Relaxed point defects in Ca3Sb2Pd15 (P4/mmm)

Each is one defect in a periodic cell, named by the atoms that it adds and removes. Nearby atoms may have rearranged, and its site needn't be the most stable one. Unless it was free, the lattice is the bulk crystal's, which may come from another functional.

One interstitial H atom (Ca6HPd30Sb4), relaxed in r2SCAN with the lattice free:
41
Lattice="-4.0865 -4.0865 0.0019 -0.0022 8.1753 -0.0019 0.0103 -20.4336 -20.1202" pbc="T T T"
Pd -2.041 -16.353 -18.021
Pd 0.004 -14.311 -18.047
Pd -2.042 -12.265 -18.047
Pd 0.002 -10.224 -18.023
Pd -2.053 -18.41 -16.142
Sb 0.008 -16.35 -16.134
Pd -2.024 -14.293 -16.149
Sb -0.005 -12.274 -16.134
Pd -2.042 -16.352 -14.269
Pd 0.004 -10.224 -14.271
Pd 0.004 -14.311 -14.243
Pd -2.042 -12.265 -14.243
Pd -2.043 -14.312 -12.199
Pd -2.05 -10.23 -12.182
Ca -4.077 -16.346 -12.117
Ca -0.016 -8.196 -12.128
Pd -2.054 -12.226 -10.096
Pd -4.045 -10.234 -10.096
Pd -0.015 -10.224 -10.077
Pd -2.043 -8.195 -10.077
H -1.657 -5.748 -9.622
Ca -0.007 -4.099 -8.04
Pd -2.046 -2.048 -7.969
Ca -0.007 -0.01 -8.034
Pd -2.064 -6.156 -7.911
Pd -2.049 -4.087 -5.895
Pd -4.084 -2.052 -5.895
Pd -0.014 -2.056 -5.884
Pd -2.053 -0.017 -5.884
Pd -2.056 -2.059 -3.985
Sb -0.006 -0.008 -4.012
Pd -2.043 2.043 -4.015
Sb -0.01 4.076 -4.008
Pd -2.05 -4.102 -2.105
Pd 0 -2.053 -2.117
Pd -2.05 -0.002 -2.117
Pd -0.013 2.034 -2.107
Pd -2.048 -2.051 -0.017
Ca -0.004 -0.007 -0.011
Pd -2.05 2.036 -0.009
Ca -0.008 4.078 -0.013
